Relaxed structures: Pnma Sb2Se3(100) on C2/m Gd3BiO3(100)

1 cell of Sb2Se3(100) on 1 of Gd3BiO3(100), with [010] along [010]; the film is strained by +1.4% and −1.4% in the plane and +0.3% along its normal. The learned potential PET-MAD placed the film on the substrate, for up to three pairs of terminations. DFT then relaxed up to 6 Å on each side of the interface, with the rest of the substrate held and the rest of the film rigid, and the same atoms of each slab alone.

The interface (8 Bi, 24 Gd, 24 O, 16 Sb and 24 Se atoms), relaxed in r2SCAN+rVV10:
96
Lattice="3.9347 0 0 0 11.7942 0 0 0 60.48" pbc="T T F"
O 3.933 2.961 7.205
Bi 1.965 8.061 7.42
Gd 3.932 5.14 7.829
Gd 3.93 10.626 7.885
Gd 1.966 2.316 8.012
O 1.965 11.754 8.162
O 1.966 4.477 8.534
O 3.933 5.829 9.93
O 3.934 10.346 10.086
Gd 3.931 7.993 10.238
Gd 1.964 11.494 10.573
Bi 0 2.198 10.699
Gd 1.966 5.072 10.72
O 1.966 7.558 11.303
O 1.967 11.376 12.77
Gd 1.967 2.103 13.446
Bi 0 4.946 13.429
Gd 1.967 7.511 13.537
Gd 0 10.92 13.811
O 0 8.603 13.9
O 0 1.306 14.235
O 1.967 2.689 15.64
O 1.967 7.186 15.974
Gd 1.967 4.869 16.063
Gd 0 8.278 16.338
Gd 0 1.891 16.429
Bi 1.967 10.843 16.445
O 0 4.413 17.104
O 0 8.219 18.564
Bi 1.967 1.788 19.222
Gd 0 10.74 19.239
Gd 0 4.353 19.33
Gd 1.967 7.762 19.604
O 1.967 5.445 19.693
O 1.967 9.942 20.028
O 0 11.325 21.433
O 0 4.028 21.767
Gd 0 1.711 21.856
Gd 1.967 5.12 22.131
Bi 0 7.685 22.239
Gd 1.967 10.528 22.222
O 1.967 1.255 22.897
O 1.969 5.012 24.372
Bi 0.001 10.362 25.038
Gd 1.969 1.066 25.132
Gd 1.969 7.614 25.058
Gd 0.001 4.582 25.396
O 0.001 2.26 25.55
O 0.002 6.743 25.838
O 1.97 8.109 27.238
O 1.969 0.868 27.431
Gd 0.002 1.917 27.824
Gd 0.002 7.392 27.999
Gd 1.97 10.309 27.954
Bi 1.97 4.512 28.323
O 0.002 9.515 28.524
Se 0.002 0.328 30.265
Se 1.97 8.794 30.911
Sb 1.969 2.147 31.061
Se 0.002 4.037 32.135
Sb 0.003 9.817 32.45
Sb 1.969 6.121 33.079
Se 1.97 1.017 33.497
Se 0.002 7.756 34.181
Sb 0.005 2.796 34.505
Se 1.97 4.798 35.29
Se 3.933 10.649 36.209
Sb 1.967 8.837 37.016
Se 1.966 1.849 37.2
Se 0 6.876 38.102
Sb 0 0.45 38.351
Sb 1.968 4.513 39.132
Se 1.968 9.912 39.38
Se 0.002 3.134 40.303
Sb 0.004 7.939 40.476
Se 1.97 6.128 41.273
Se 0.002 0.226 42.221
Sb 1.969 2.036 43.033
Se 1.967 9.024 43.208
Se 3.934 3.998 44.123
Sb 3.933 10.421 44.362
Sb 1.966 6.354 45.156
Se 1.966 0.966 45.403
Se 3.931 7.739 46.317
Sb 3.932 2.933 46.491
Se 1.966 4.748 47.295
Se 3.933 10.649 48.237
Sb 1.963 8.806 49.076
Se 1.964 1.864 49.295
Se 0.007 6.886 50.141
Sb 3.931 0.373 50.392
Sb 1.967 4.271 51.331
Se 1.971 9.934 51.403
Sb 0.001 7.842 52.526
Se 0 3.021 52.586
Se 1.969 6.111 53.383

The strained slab of Pnma Sb2Se3(100) alone (16 Sb and 24 Se atoms), relaxed in r2SCAN+rVV10:
40
Lattice="3.9347 0 0 0 11.7942 0 0 0 38.4" pbc="T T F"
Se 3.924 0.16 7.617
Se 1.956 8.883 8.395
Sb 1.956 1.89 8.461
Se 3.923 3.968 9.58
Sb 3.923 10.12 9.659
Sb 1.955 6.229 10.573
Se 1.956 0.951 10.848
Se 3.923 7.721 11.655
Sb 3.922 2.871 11.921
Se 1.956 4.74 12.74
Se 3.921 10.584 13.637
Sb 1.955 8.772 14.443
Se 1.954 1.784 14.627
Se 3.923 6.811 15.529
Sb 3.923 0.385 15.779
Sb 1.956 4.448 16.56
Se 1.956 9.847 16.808
Se 3.925 3.069 17.731
Sb 3.927 7.874 17.903
Se 1.958 6.062 18.701
Se 3.924 0.161 19.648
Sb 1.957 1.971 20.461
Se 1.955 8.959 20.636
Se 3.922 3.932 21.551
Sb 3.921 10.356 21.79
Sb 1.954 6.289 22.583
Se 1.954 0.901 22.831
Se 3.92 7.673 23.745
Sb 3.92 2.868 23.918
Se 1.954 4.683 24.723
Se 3.921 10.584 25.664
Sb 1.951 8.741 26.503
Se 1.952 1.799 26.722
Se 3.929 6.821 27.569
Sb 3.92 0.308 27.819
Sb 1.955 4.206 28.759
Se 1.959 9.868 28.83
Se 3.923 2.956 30.013
Sb 3.924 7.777 29.954
Se 1.957 6.046 30.81
